Relaxed structures: Fm-3m VH2(111) on Fd-3m Si(111)

7 cells of VH2(111) on 4 of Si(111), with [3-1-2] along [10-1]; the film is strained by −1.8% and −1.8% in the plane and +0.9% along its normal. The learned potential PET-MAD placed the film on the substrate, for up to three pairs of terminations. DFT then relaxed up to 6 Å on each side of the interface, with the rest of the substrate held and the rest of the film rigid, and the same atoms of each slab alone.

The interface (60 H, 64 Si and 28 V atoms), relaxed in r2SCAN+rVV10:
152
Lattice="7.6806 0 0 -3.8403 6.6516 0 0 0 48" pbc="T T F"
H 0.012 0.006 6.638
H 3.852 0.006 6.638
H -1.909 3.332 6.638
H 1.932 3.332 6.638
Si 0.009 0.004 8.132
Si 3.849 0.004 8.132
Si -1.912 3.33 8.132
Si 1.929 3.33 8.132
Si 1.928 1.111 8.888
Si 5.768 1.111 8.888
Si 0.008 4.437 8.888
Si 3.848 4.437 8.888
Si 1.929 1.112 11.237
Si 5.77 1.112 11.237
Si 0.009 4.438 11.237
Si 3.85 4.438 11.237
Si 0.01 2.22 12.016
Si 3.85 2.22 12.016
Si -1.911 5.546 12.016
Si 1.93 5.546 12.016
Si 0 2.217 14.363
Si 3.84 2.217 14.363
Si -1.92 5.543 14.363
Si 1.92 5.543 14.363
Si 0 0 15.147
Si 3.84 0 15.147
Si -1.92 3.326 15.147
Si 1.92 3.326 15.147
Si 0 0 17.499
Si 3.84 0 17.499
Si -1.92 3.326 17.499
Si 1.92 3.326 17.499
Si 1.92 1.109 18.282
Si 5.76 1.109 18.282
Si 0 4.434 18.282
Si 3.84 4.434 18.282
Si 1.92 1.109 20.634
Si 5.76 1.109 20.634
Si 0 4.434 20.634
Si 3.84 4.434 20.634
Si 0 2.217 21.418
Si 3.84 2.217 21.418
Si -1.92 5.543 21.418
Si 1.92 5.543 21.418
Si 0 2.217 23.77
Si 3.84 2.217 23.77
Si -1.92 5.543 23.77
Si 1.92 5.543 23.77
Si 0 0 24.554
Si 3.84 0 24.554
Si -1.92 3.326 24.554
Si 1.92 3.326 24.554
Si 3.865 0.013 26.895
Si 1.917 3.293 26.896
Si 5.732 3.342 26.896
Si 3.837 6.651 26.936
Si -0.002 4.434 27.604
Si 1.946 1.082 27.716
Si 5.764 1.145 27.716
Si 3.802 4.42 27.717
Si -0.003 4.433 29.913
Si 1.955 1.022 30.084
Si 5.808 1.185 30.085
Si 3.742 4.439 30.086
Si 0.103 2.275 30.839
Si -1.927 5.416 30.839
Si 1.81 5.606 30.84
Si 3.834 2.214 30.98
H 4.412 0.538 32.627
H 2.095 2.544 32.626
H 4.991 3.548 32.627
H -0.007 4.426 32.622
H -0.575 1.528 32.697
H 2.786 5.38 32.697
H -2.238 6.366 32.696
V 2.774 0.976 33.333
V 5.43 1.912 33.337
V 0.461 2.803 33.34
V 3.295 3.739 33.339
V -1.647 4.835 33.34
V 1.165 5.644 33.34
V 3.83 6.643 33.504
H 5.993 0.323 33.977
H 1.117 1.28 33.976
H 3.833 2.206 34.001
H -1.159 3.192 33.963
H 1.639 4.047 33.963
H 4.386 5.024 33.977
H -0.502 6.043 33.962
H 2.742 0.949 35.136
H 5.471 1.895 35.138
H 3.287 3.785 35.14
H 0.539 2.847 35.178
H -1.649 4.744 35.178
H 1.088 5.691 35.178
H 3.833 6.644 35.235
V 6.016 0.314 35.792
V 1.101 1.268 35.791
V 3.833 2.21 35.788
V -1.107 3.148 35.798
V 1.65 4.114 35.799
V 4.384 5.048 35.792
V -0.565 6.019 35.798
H 4.374 0.631 36.421
H -0.554 1.57 36.426
H 2.195 2.531 36.421
H 4.93 3.467 36.421
H -0.008 4.427 36.421
H 2.74 5.382 36.427
H -2.208 6.329 36.426
H 6.028 0.309 37.61
H 1.091 1.259 37.61
H 3.834 2.209 37.61
H -1.104 3.159 37.61
H 1.64 4.11 37.61
H 4.383 5.06 37.61
H -0.555 6.01 37.61
V 4.381 0.626 38.231
V -0.557 1.576 38.231
V 2.186 2.526 38.231
V 4.929 3.476 38.231
V -0.008 4.427 38.231
V 2.735 5.377 38.231
V -2.203 6.327 38.231
H 2.737 0.942 38.864
H 5.48 1.893 38.864
H 0.542 2.843 38.864
H 3.286 3.793 38.864
H -1.652 4.743 38.864
H 1.091 5.694 38.864
H 3.834 6.644 38.864
H 4.388 0.622 40.046
H -0.55 1.572 40.046
H 2.193 2.522 40.046
H 4.936 3.472 40.046
H -0.001 4.423 40.046
H 2.742 5.373 40.046
H -2.196 6.323 40.046
V 2.743 0.941 40.608
V 5.486 1.891 40.608
V 0.548 2.841 40.608
V 3.291 3.791 40.608
V -1.646 4.741 40.608
V 1.097 5.692 40.608
V 3.84 6.642 40.608
H 6.036 0.307 41.409
H 1.098 1.258 41.409
H 3.841 2.208 41.409
H -1.096 3.158 41.409
H 1.647 4.108 41.409
H 4.39 5.059 41.409
H -0.548 6.009 41.409

The strained slab of Fm-3m VH2(111) alone (56 H and 28 V atoms), relaxed in r2SCAN+rVV10:
84
Lattice="7.6806 0 0 -3.8403 6.6516 0 0 0 22.4" pbc="T T F"
H 4.382 0.625 6.711
H -0.556 1.576 6.711
H 2.187 2.526 6.711
H 4.93 3.476 6.71
H -0.007 4.426 6.711
H 2.736 5.376 6.711
H -2.202 6.327 6.711
V 2.736 0.942 7.564
V 5.479 1.893 7.564
V 0.542 2.843 7.564
V 3.285 3.793 7.564
V -1.653 4.743 7.564
V 1.09 5.693 7.565
V 3.833 6.644 7.564
H 6.028 0.309 8.143
H 1.09 1.259 8.143
H 3.833 2.209 8.143
H -1.104 3.159 8.143
H 1.639 4.11 8.143
H 4.382 5.06 8.143
H -0.556 6.01 8.143
H 2.738 0.944 9.33
H 5.481 1.895 9.33
H 0.543 2.845 9.33
H 3.286 3.795 9.33
H -1.651 4.745 9.33
H 1.092 5.695 9.33
H 3.835 6.646 9.33
V 6.029 0.311 9.976
V 1.092 1.261 9.975
V 3.835 2.211 9.975
V -1.103 3.162 9.975
V 1.64 4.112 9.975
V 4.383 5.062 9.976
V -0.554 6.012 9.975
H 4.383 0.628 10.604
H -0.554 1.578 10.604
H 2.189 2.528 10.604
H 4.932 3.479 10.604
H -0.006 4.429 10.604
H 2.737 5.379 10.604
H -2.2 6.329 10.604
H 6.032 0.312 11.791
H 1.094 1.262 11.791
H 3.837 2.212 11.791
H -1.1 3.162 11.791
H 1.643 4.113 11.791
H 4.386 5.063 11.791
H -0.551 6.013 11.791
V 4.384 0.629 12.412
V -0.553 1.579 12.412
V 2.19 2.529 12.412
V 4.933 3.479 12.412
V -0.005 4.429 12.412
V 2.738 5.38 12.412
V -2.199 6.33 12.412
H 2.74 0.945 13.045
H 5.484 1.896 13.045
H 0.546 2.846 13.045
H 3.289 3.796 13.045
H -1.648 4.746 13.045
H 1.095 5.696 13.045
H 3.838 6.647 13.045
H 4.391 0.625 14.227
H -0.546 1.575 14.227
H 2.197 2.525 14.227
H 4.94 3.475 14.227
H 0.002 4.426 14.227
H 2.745 5.376 14.227
H -2.192 6.326 14.227
V 2.746 0.943 14.789
V 5.489 1.894 14.789
V 0.552 2.844 14.789
V 3.295 3.794 14.789
V -1.643 4.744 14.789
V 1.1 5.694 14.789
V 3.843 6.645 14.789
H 6.039 0.31 15.59
H 1.102 1.261 15.59
H 3.845 2.211 15.59
H -1.093 3.161 15.59
H 1.65 4.111 15.59
H 4.393 5.061 15.59
H -0.544 6.012 15.59
